Relaxed structures: amorphous Ba0.8Zr0.2O1.2 on GaN

The learned potential PET-MAD made the insulator by melting and quenching. DFT then relaxed each cell, the stacks only partly.

A periodic stack with two interfaces, and hydrogen caps where the channel is cut (Ba36Ga120H18N120O63Zr9), relaxed in r2SCAN:
366
Lattice="9.5674 5.5237 0 -9.5674 5.5237 0 0 0 53.0729" pbc="T T T"
Ga 1.567 8.266 -0.004
Ga 0.039 5.56 0.073
Ga -1.593 2.766 0.381
Ga -6.404 5.505 0.394
N 4.81 4.584 0.517
N 0.005 1.833 0.645
N 3.146 1.846 0.638
N -4.779 4.581 0.625
N -3.209 7.324 0.601
N 6.36 7.366 0.638
N -1.541 10.109 0.557
N -1.591 4.622 0.665
N 1.613 4.605 0.664
N 3.168 7.332 0.652
N -0.019 7.383 0.687
N 1.579 10.101 0.698
Ga 4.786 4.602 2.504
Ga -3.191 7.368 2.543
Ga -1.586 10.12 2.518
Ga 0.024 1.824 2.61
Ga 3.19 1.872 2.606
Ga -4.761 4.59 2.612
Ga -1.592 4.63 2.627
Ga 1.605 4.61 2.585
Ga 6.355 7.346 2.609
Ga -0.007 7.378 2.596
Ga 3.178 7.352 2.573
Ga 1.568 10.108 2.63
N 0 0 3.237
N -4.784 2.762 3.237
N -1.595 2.762 3.237
N 1.595 2.762 3.237
N 4.784 2.762 3.237
N -6.378 5.524 3.237
N -3.189 5.524 3.237
N 0 5.524 3.237
N 3.189 5.524 3.237
N 6.378 5.524 3.237
N -1.595 8.286 3.237
N 1.595 8.286 3.237
Ga 0 0 5.194
Ga -4.784 2.762 5.194
Ga -1.595 2.762 5.194
Ga 1.595 2.762 5.194
Ga 4.784 2.762 5.194
Ga -6.378 5.524 5.194
Ga -3.189 5.524 5.194
Ga 0 5.524 5.194
Ga 3.189 5.524 5.194
Ga 6.378 5.524 5.194
Ga -1.595 8.286 5.194
Ga 1.595 8.286 5.194
N -3.189 1.841 5.834
N 0 1.841 5.834
N 3.189 1.841 5.834
N -7.973 4.603 5.834
N -4.784 4.603 5.834
N -1.595 4.603 5.834
N 1.595 4.603 5.834
N 4.784 4.603 5.834
N 7.973 4.603 5.834
N -3.189 7.365 5.834
N 0 7.365 5.834
N 3.189 7.365 5.834
Ga -3.189 1.841 7.791
Ga 0 1.841 7.791
Ga 3.189 1.841 7.791
Ga -7.973 4.603 7.791
Ga -4.784 4.603 7.791
Ga -1.595 4.603 7.791
Ga 1.595 4.603 7.791
Ga 4.784 4.603 7.791
Ga 7.973 4.603 7.791
Ga -3.189 7.365 7.791
Ga 0 7.365 7.791
Ga 3.189 7.365 7.791
N 0 0 8.432
N -4.784 2.762 8.432
N -1.595 2.762 8.432
N 1.595 2.762 8.432
N 4.784 2.762 8.432
N -6.378 5.524 8.432
N -3.189 5.524 8.432
N 0 5.524 8.432
N 3.189 5.524 8.432
N 6.378 5.524 8.432
N -1.595 8.286 8.432
N 1.595 8.286 8.432
Ga 0 0 10.389
Ga -4.784 2.762 10.389
Ga -1.595 2.762 10.389
Ga 1.595 2.762 10.389
Ga 4.784 2.762 10.389
Ga -6.378 5.524 10.389
Ga -3.189 5.524 10.389
Ga 0 5.524 10.389
Ga 3.189 5.524 10.389
Ga 6.378 5.524 10.389
Ga -1.595 8.286 10.389
Ga 1.595 8.286 10.389
N -3.189 1.841 11.029
N 0 1.841 11.029
N 3.189 1.841 11.029
N -7.973 4.603 11.029
N -4.784 4.603 11.029
N -1.595 4.603 11.029
N 1.595 4.603 11.029
N 4.784 4.603 11.029
N 7.973 4.603 11.029
N -3.189 7.365 11.029
N 0 7.365 11.029
N 3.189 7.365 11.029
H -3.189 1.841 12.049
H 0 1.841 12.049
H 3.189 1.841 12.049
H -7.973 4.603 12.049
H -1.595 4.603 12.049
H 4.784 4.603 12.049
H -3.189 7.365 12.049
H 0 7.365 12.049
H 3.189 7.365 12.049
H -3.189 1.841 16.009
H 0 1.841 16.009
H 3.189 1.841 16.009
H -7.973 4.603 16.009
H -1.595 4.603 16.009
H 4.784 4.603 16.009
H -3.189 7.365 16.009
H 0 7.365 16.009
H 3.189 7.365 16.009
N -3.189 1.841 17.029
N 0 1.841 17.029
N 3.189 1.841 17.029
N -7.973 4.603 17.029
N -4.784 4.603 17.029
N -1.595 4.603 17.029
N 1.595 4.603 17.029
N 4.784 4.603 17.029
N 7.973 4.603 17.029
N -3.189 7.365 17.029
N 0 7.365 17.029
N 3.189 7.365 17.029
Ga 0 0 17.669
Ga -4.784 2.762 17.669
Ga -1.595 2.762 17.669
Ga 1.595 2.762 17.669
Ga 4.784 2.762 17.669
Ga -6.378 5.524 17.669
Ga -3.189 5.524 17.669
Ga 0 5.524 17.669
Ga 3.189 5.524 17.669
Ga 6.378 5.524 17.669
Ga -1.595 8.286 17.669
Ga 1.595 8.286 17.669
N 0 0 19.626
N -4.784 2.762 19.626
N -1.595 2.762 19.626
N 1.595 2.762 19.626
N 4.784 2.762 19.626
N -6.378 5.524 19.626
N -3.189 5.524 19.626
N 0 5.524 19.626
N 3.189 5.524 19.626
N 6.378 5.524 19.626
N -1.595 8.286 19.626
N 1.595 8.286 19.626
Ga -3.189 1.841 20.266
Ga 0 1.841 20.266
Ga 3.189 1.841 20.266
Ga -7.973 4.603 20.266
Ga -4.784 4.603 20.266
Ga -1.595 4.603 20.266
Ga 1.595 4.603 20.266
Ga 4.784 4.603 20.266
Ga 7.973 4.603 20.266
Ga -3.189 7.365 20.266
Ga 0 7.365 20.266
Ga 3.189 7.365 20.266
N -3.189 1.841 22.223
N 0 1.841 22.223
N 3.189 1.841 22.223
N -7.973 4.603 22.223
N -4.784 4.603 22.223
N -1.595 4.603 22.223
N 1.595 4.603 22.223
N 4.784 4.603 22.223
N 7.973 4.603 22.223
N -3.189 7.365 22.223
N 0 7.365 22.223
N 3.189 7.365 22.223
Ga 0 0 22.863
Ga -4.784 2.762 22.863
Ga -1.595 2.762 22.863
Ga 1.595 2.762 22.863
Ga 4.784 2.762 22.863
Ga -6.378 5.524 22.863
Ga -3.189 5.524 22.863
Ga 0 5.524 22.863
Ga 3.189 5.524 22.863
Ga 6.378 5.524 22.863
Ga -1.595 8.286 22.863
Ga 1.595 8.286 22.863
N 0 0 24.82
N -4.784 2.762 24.82
N -1.595 2.762 24.82
N 1.595 2.762 24.82
N 4.784 2.762 24.82
N -6.378 5.524 24.82
N -3.189 5.524 24.82
N 0 5.524 24.82
N 3.189 5.524 24.82
N 6.378 5.524 24.82
N -1.595 8.286 24.82
N 1.595 8.286 24.82
Ga -3.185 7.369 25.346
Ga 3.181 1.866 25.39
Ga -4.765 4.585 25.394
Ga 7.962 4.634 25.447
Ga 0.02 7.35 25.429
Ga 1.594 10.126 25.372
Ga -0.002 1.834 25.535
Ga -1.603 4.605 25.521
Ga 4.776 4.601 25.536
Ga -3.195 1.847 25.558
Ga 1.585 4.596 25.554
Ga 3.181 7.363 25.558
N -3.083 7.44 27.241
N 3.206 1.874 27.31
N -4.746 4.611 27.311
N -7.874 4.657 27.278
N 7.961 4.658 27.416
N 0.043 7.385 27.376
N -0.008 1.757 27.518
N 4.745 4.527 27.524
N -1.688 4.646 27.491
N 1.507 4.554 27.534
N 6.326 7.374 27.548
N 3.12 7.384 27.58
Ga -6.294 5.572 27.683
Ga -1.522 8.339 27.732
Ga -3.3 5.685 27.986
Ga -4.719 8.119 27.979
Ga 1.507 8.438 28.096
Ga 0.08 10.897 28.075
Ga 1.619 2.657 28.184
Ga -1.596 2.774 28.209
Ga -4.835 2.851 28.21
Ga 6.321 5.506 28.229
Ga -0.087 5.568 28.186
Ga 3.115 5.47 28.26
O -4.35 6.702 29.362
O 0.474 9.526 29.447
O 1.983 2.162 29.908
O -5.092 3.473 29.913
O -0.4 5.948 29.929
O -1.367 2.938 29.998
O 6.351 5.237 30.015
O 3.061 5.293 30.064
Ba 4.753 3.494 31.184
Ba 0.933 4.08 31.246
Ba -2.843 4.746 31.186
Ba -6.676 5.475 31.239
Ba -1.477 0.892 31.494
Ba 4.064 7.146 31.645
Ba -0.101 7.97 31.642
O 2.238 8.675 32.715
O -3.116 2.295 32.86
O -4.954 6.364 32.884
O -1.281 5.784 32.971
O -1.713 9.485 33.109
O 3.785 4.609 33.213
O 0.63 2.034 33.291
Ba -2.889 7.323 34.193
Ba -1.227 3.679 34.486
Ba 5.901 5.776 34.539
Ba 2.595 2.961 34.644
Ba 0.069 10.795 34.607
Ba -5.41 4.252 34.719
Ba 1.896 6.975 35.08
O 0.934 4.555 35.646
O 4.301 7.38 35.669
O -3.013 5.222 35.923
O 1.88 9.609 35.928
O 7.858 6.011 36.224
O -3.742 8.049 37.173
Zr -3.805 6.094 37.519
O -5.548 5.108 37.622
Ba -3.835 2.29 37.709
O 0.878 7.631 37.774
Ba 0.01 5.291 37.862
Zr 2.176 9.19 37.907
Ba -1.549 9.935 38.249
O -2.701 5.464 39.019
O 3.508 8.189 39.055
O 6.288 5.935 39.163
O 1.185 10.305 39.219
Ba 4.472 4.083 39.33
O 1.875 4.463 39.315
Ba 1.398 1.941 39.418
O -5.785 7.343 40.384
Ba -5.236 4.668 40.469
Ba 1.85 6.731 40.655
O -0.123 1.602 41.352
Ba 6.865 6.953 41.45
O -1.652 9.27 41.428
Ba -2.122 6.082 41.581
Ba 0.73 10.336 41.918
O 4.807 4.065 41.963
O -3.304 3.887 42.068
Zr -5.671 7.67 42.398
O 0.172 5.883 42.524
O -6.421 5.774 42.607
O 2.601 8.053 42.709
Zr -2.819 9.27 42.989
Ba 0.096 3.394 43.221
O -3.829 7.384 43.197
O 2.612 3.098 43.611
O 6.412 5.622 43.702
Ba -5.231 4.038 43.944
Ba 3.73 5.499 43.911
Ba 0.784 7.452 44.453
O -1.551 8.731 44.48
O -0.259 2.465 45.661
O 1.438 5.351 45.919
O 3.35 7.515 46.044
Ba 2.252 2.41 46.099
Ba 7.203 6.485 46.096
O -5.764 5.055 46.315
O 4.255 4.507 46.37
Ba -3.038 8.374 46.562
Ba -1.048 4.654 46.852
Zr 2.907 5.73 47.24
O -3.403 3.242 47.301
Zr -5.417 3.405 47.304
O 7.358 4.731 47.919
O -1.972 6.813 48.371
O 2.457 3.83 48.484
O 4.29 6.841 48.575
O 1.632 6.416 48.886
O -6.535 3.808 48.961
O -0.66 4.363 49.289
Ba -0.363 9.534 49.62
Ba 5.245 4.386 49.667
Ba -2.822 2.469 49.837
Zr 1.309 4.612 49.99
Ba -6.812 6.566 50.034
Zr 2.991 7.585 50.087
Zr -1.629 6.118 50.175
O 2.99 5.588 51.124
O 1.5 3.013 51.22
O -3.03 5.11 51.184
O -8.957 5.724 51.214
O 6.732 5.732 51.156
O -5.007 7.876 51.161
O -1.673 7.941 51.174
O 4.61 8.123 51.245
O 0.06 5.705 51.343
O 1.562 8.361 51.273
Ga -9.511 5.532 52.914
Ga 6.447 5.521 52.919
Ga -4.793 8.223 52.913
Ga 1.561 2.797 53.021
Ga -3.2 5.498 52.983
Ga 3.182 5.511 52.968
Ga -1.603 8.24 52.99
Ga 4.731 8.246 53.042

A periodic stack with two interfaces, and hydrogen caps where the channel is cut (Ba36Ga120H18N120O63Zr9), relaxed in r2SCAN:
366
Lattice="9.5674 5.5237 0 -9.5674 5.5237 0 0 0 52.7423" pbc="T T T"
Ga 0.002 5.374 0.081
Ga -1.428 2.84 0.153
Ga 1.475 2.857 0.205
Ga 3.254 5.57 0.348
N -4.772 4.625 0.542
N -3.301 7.39 0.538
N 1.626 10.054 0.525
N -3.105 1.921 0.573
N 3.099 1.878 0.623
N -0.069 7.278 0.6
N -1.544 10.097 0.624
N 0.018 1.734 0.722
N -1.636 4.643 0.731
N 4.881 4.687 0.656
N 3.254 7.411 0.656
N 1.662 4.671 0.768
Ga -3.19 1.855 2.55
Ga -7.966 4.599 2.511
Ga -4.779 4.607 2.507
Ga -3.206 7.36 2.523
Ga -0.005 1.81 2.649
Ga -1.615 4.616 2.64
Ga 4.818 4.6 2.617
Ga -6.381 7.355 2.573
Ga -0.013 7.36 2.565
Ga 3.2 7.401 2.608
Ga -1.582 10.124 2.563
Ga 1.594 4.612 2.704
N 0 0 3.237
N -4.784 2.762 3.237
N -1.595 2.762 3.237
N 1.595 2.762 3.237
N 4.784 2.762 3.237
N -6.378 5.524 3.237
N -3.189 5.524 3.237
N 0 5.524 3.237
N 3.189 5.524 3.237
N 6.378 5.524 3.237
N -1.595 8.286 3.237
N 1.595 8.286 3.237
Ga 0 0 5.194
Ga -4.784 2.762 5.194
Ga -1.595 2.762 5.194
Ga 1.595 2.762 5.194
Ga 4.784 2.762 5.194
Ga -6.378 5.524 5.194
Ga -3.189 5.524 5.194
Ga 0 5.524 5.194
Ga 3.189 5.524 5.194
Ga 6.378 5.524 5.194
Ga -1.595 8.286 5.194
Ga 1.595 8.286 5.194
N -3.189 1.841 5.834
N 0 1.841 5.834
N 3.189 1.841 5.834
N -7.973 4.603 5.834
N -4.784 4.603 5.834
N -1.595 4.603 5.834
N 1.595 4.603 5.834
N 4.784 4.603 5.834
N 7.973 4.603 5.834
N -3.189 7.365 5.834
N 0 7.365 5.834
N 3.189 7.365 5.834
Ga -3.189 1.841 7.792
Ga 0 1.841 7.792
Ga 3.189 1.841 7.792
Ga -7.973 4.603 7.792
Ga -4.784 4.603 7.792
Ga -1.595 4.603 7.792
Ga 1.595 4.603 7.792
Ga 4.784 4.603 7.792
Ga 7.973 4.603 7.792
Ga -3.189 7.365 7.792
Ga 0 7.365 7.792
Ga 3.189 7.365 7.792
N 0 0 8.432
N -4.784 2.762 8.432
N -1.595 2.762 8.432
N 1.595 2.762 8.432
N 4.784 2.762 8.432
N -6.378 5.524 8.432
N -3.189 5.524 8.432
N 0 5.524 8.432
N 3.189 5.524 8.432
N 6.378 5.524 8.432
N -1.595 8.286 8.432
N 1.595 8.286 8.432
Ga 0 0 10.389
Ga -4.784 2.762 10.389
Ga -1.595 2.762 10.389
Ga 1.595 2.762 10.389
Ga 4.784 2.762 10.389
Ga -6.378 5.524 10.389
Ga -3.189 5.524 10.389
Ga 0 5.524 10.389
Ga 3.189 5.524 10.389
Ga 6.378 5.524 10.389
Ga -1.595 8.286 10.389
Ga 1.595 8.286 10.389
N -3.189 1.841 11.029
N 0 1.841 11.029
N 3.189 1.841 11.029
N -7.973 4.603 11.029
N -4.784 4.603 11.029
N -1.595 4.603 11.029
N 1.595 4.603 11.029
N 4.784 4.603 11.029
N 7.973 4.603 11.029
N -3.189 7.365 11.029
N 0 7.365 11.029
N 3.189 7.365 11.029
H -3.189 1.841 12.049
H 0 1.841 12.049
H 3.189 1.841 12.049
H -7.973 4.603 12.049
H -1.595 4.603 12.049
H 4.784 4.603 12.049
H -3.189 7.365 12.049
H 0 7.365 12.049
H 3.189 7.365 12.049
H -3.189 1.841 16.009
H 0 1.841 16.009
H 3.189 1.841 16.009
H -7.973 4.603 16.009
H -1.595 4.603 16.009
H 4.784 4.603 16.009
H -3.189 7.365 16.009
H 0 7.365 16.009
H 3.189 7.365 16.009
N -3.189 1.841 17.029
N 0 1.841 17.029
N 3.189 1.841 17.029
N -7.973 4.603 17.029
N -4.784 4.603 17.029
N -1.595 4.603 17.029
N 1.595 4.603 17.029
N 4.784 4.603 17.029
N 7.973 4.603 17.029
N -3.189 7.365 17.029
N 0 7.365 17.029
N 3.189 7.365 17.029
Ga 0 0 17.669
Ga -4.784 2.762 17.669
Ga -1.595 2.762 17.669
Ga 1.595 2.762 17.669
Ga 4.784 2.762 17.669
Ga -6.378 5.524 17.669
Ga -3.189 5.524 17.669
Ga 0 5.524 17.669
Ga 3.189 5.524 17.669
Ga 6.378 5.524 17.669
Ga -1.595 8.286 17.669
Ga 1.595 8.286 17.669
N 0 0 19.626
N -4.784 2.762 19.626
N -1.595 2.762 19.626
N 1.595 2.762 19.626
N 4.784 2.762 19.626
N -6.378 5.524 19.626
N -3.189 5.524 19.626
N 0 5.524 19.626
N 3.189 5.524 19.626
N 6.378 5.524 19.626
N -1.595 8.286 19.626
N 1.595 8.286 19.626
Ga -3.189 1.841 20.266
Ga 0 1.841 20.266
Ga 3.189 1.841 20.266
Ga -7.973 4.603 20.266
Ga -4.784 4.603 20.266
Ga -1.595 4.603 20.266
Ga 1.595 4.603 20.266
Ga 4.784 4.603 20.266
Ga 7.973 4.603 20.266
Ga -3.189 7.365 20.266
Ga 0 7.365 20.266
Ga 3.189 7.365 20.266
N -3.189 1.841 22.223
N 0 1.841 22.223
N 3.189 1.841 22.223
N -7.973 4.603 22.223
N -4.784 4.603 22.223
N -1.595 4.603 22.223
N 1.595 4.603 22.223
N 4.784 4.603 22.223
N 7.973 4.603 22.223
N -3.189 7.365 22.223
N 0 7.365 22.223
N 3.189 7.365 22.223
Ga 0 0 22.863
Ga -4.784 2.762 22.863
Ga -1.595 2.762 22.863
Ga 1.595 2.762 22.863
Ga 4.784 2.762 22.863
Ga -6.378 5.524 22.863
Ga -3.189 5.524 22.863
Ga 0 5.524 22.863
Ga 3.189 5.524 22.863
Ga 6.378 5.524 22.863
Ga -1.595 8.286 22.863
Ga 1.595 8.286 22.863
N 0 0 24.82
N -4.784 2.762 24.82
N -1.595 2.762 24.82
N 1.595 2.762 24.82
N 4.784 2.762 24.82
N -6.378 5.524 24.82
N -3.189 5.524 24.82
N 0 5.524 24.82
N 3.189 5.524 24.82
N 6.378 5.524 24.82
N -1.595 8.286 24.82
N 1.595 8.286 24.82
Ga 4.812 4.588 25.449
Ga 7.969 4.631 25.444
Ga 3.188 7.385 25.37
Ga -3.176 1.842 25.47
Ga -0.003 1.831 25.523
Ga -7.971 4.612 25.487
Ga -4.787 4.613 25.489
Ga -1.598 4.604 25.518
Ga 1.562 4.587 25.466
Ga -6.372 7.36 25.522
Ga -3.221 7.35 25.474
Ga 0.014 7.354 25.452
N 3.17 7.372 27.28
N -3.16 1.841 27.398
N -4.792 4.594 27.431
N 4.791 4.615 27.412
N 7.909 4.622 27.398
N -0.013 7.375 27.429
N 1.594 10.114 27.418
N -0.004 1.785 27.489
N -1.583 4.615 27.466
N 1.561 4.606 27.465
N -6.348 7.353 27.476
N -3.242 7.37 27.453
Ga 3.184 5.542 27.644
Ga -1.636 8.296 27.709
Ga 4.778 8.251 27.927
Ga 1.616 8.277 28.035
Ga 1.606 2.714 28.149
Ga -1.577 2.771 28.098
Ga -6.388 5.503 28.122
Ga -3.203 5.507 28.19
Ga -0.04 5.552 28.236
Ga 6.349 5.552 28.151
Ga -0.025 10.945 28.168
Ga 4.759 2.811 28.255
O 4.598 7.852 29.699
O 1.917 7.972 29.8
O 1.655 2.748 29.935
O -0.179 10.421 29.893
O -1.689 2.767 29.966
O 4.772 3.162 30.03
O -6.445 5.265 29.978
O -3.245 5.601 29.963
O 6.3 5.724 29.969
O 0.018 5.776 30.033
Zr -3.261 1.997 30.913
Zr 3.3 9.012 30.888
Ba 2.316 4.874 31.037
Ba -0.143 8.272 31.255
Ba 0.381 1.341 31.396
Ba -4.892 6.724 31.527
Ba -1.611 4.923 31.751
O -4.466 3.398 31.968
Ba 6.066 4.339 32.178
O 7.214 6.805 32.525
O 2.139 8.825 32.469
O -2.285 7.362 32.708
O 0.587 3.528 33.035
O 3.946 5.42 33.012
O -5.599 7.355 34.119
Ba 4.127 7.794 34.201
Ba -1.034 2.207 34.645
Ba 2.612 3.963 34.682
Ba -3.355 6.574 34.896
O -3.087 3.849 35.201
O -0.344 10.816 35.502
Ba -7.297 5.896 35.591
Ba 0.229 8.356 35.709
O 2.632 9.039 36.023
O 5.179 6.839 36.684
O -2.37 7.895 36.797
O 1.4 4.348 36.949
Ba 7.085 4.94 36.932
Zr -3.436 3.003 36.958
O -1.631 2.424 37.415
Ba -0.713 5.161 37.765
O -6.895 6.098 38.032
O 0.56 7.589 38.223
O -3.989 4.343 38.315
Ba 2.902 9.231 38.537
Ba -4.349 6.994 38.765
Ba 0.296 1.417 39.034
Ba 2.336 4.912 39.245
O -1.392 10.212 39.248
Zr -0.589 8.405 39.63
O 0.095 3.96 39.971
O 4.236 3.484 40.187
O -1.82 7.078 40.405
Ba -2.67 4.067 40.605
Ba 6.21 5.652 40.928
O 0.789 8.815 40.999
O -4.952 6.241 41.233
O -1.281 1.871 41.392
O 1.579 1.497 41.48
Zr 3.403 2.316 41.64
O 5.296 7.904 41.643
Zr 0.217 3.155 42.086
O 2.092 4.15 42.107
Ba -6.117 3.981 42.631
Ba 0.654 6.684 42.615
O -1.093 4.626 42.738
Ba -0.192 10.776 42.736
Ba -3.093 6.818 43.015
O 6.623 5.212 43.401
O 4.117 2.443 43.497
Ba -2.794 2.22 43.798
Ba 3.837 5.103 43.896
O 2.756 7.357 43.88
O -0.006 2.306 43.963
O -4.047 4.741 44.392
O -7.957 4.879 44.37
O -0.678 7.272 44.775
Ba 2.228 1.597 45.188
Ba -0.804 4.671 45.393
O 1.823 4.484 45.495
Ba 1.72 8.39 45.878
Ba -2.126 8.789 46.258
Zr -4.193 4.908 46.375
O -3.002 3.492 47.031
O -3.285 6.586 46.97
O -5.994 4.794 47.171
Zr 2.009 4.629 47.425
O 3.188 3.205 48.096
O 2.42 6.464 48.054
O 0.241 4.191 48.179
O -0.269 9.014 48.358
O 6.567 4.357 48.478
Ba -4.238 7.257 49.385
Ba 2.707 9.179 49.427
Ba -2.443 3.239 49.505
Ba -0.177 6.572 49.466
Ba 4.564 5.552 49.631
Zr -1.453 9.937 49.735
Ba 1.672 2.102 49.857
O 4.83 8.146 50.733
O 0.051 0.037 50.753
O -2.733 5.418 50.792
O -6.286 5.814 50.779
O 6.788 5.708 50.886
O -1.74 8.32 50.85
O 4.017 3.364 51.013
O 1.572 7.451 51.001
O 0.087 3.67 51.589
Ga -4.736 2.793 52.547
Ga -3.173 5.529 52.568
Ga -6.359 5.555 52.581
Ga 0.038 10.986 52.615
Ga 4.645 2.869 52.661
Ga 6.513 5.598 52.682
Ga 1.574 8.152 52.668
Ga -1.657 8.258 52.706
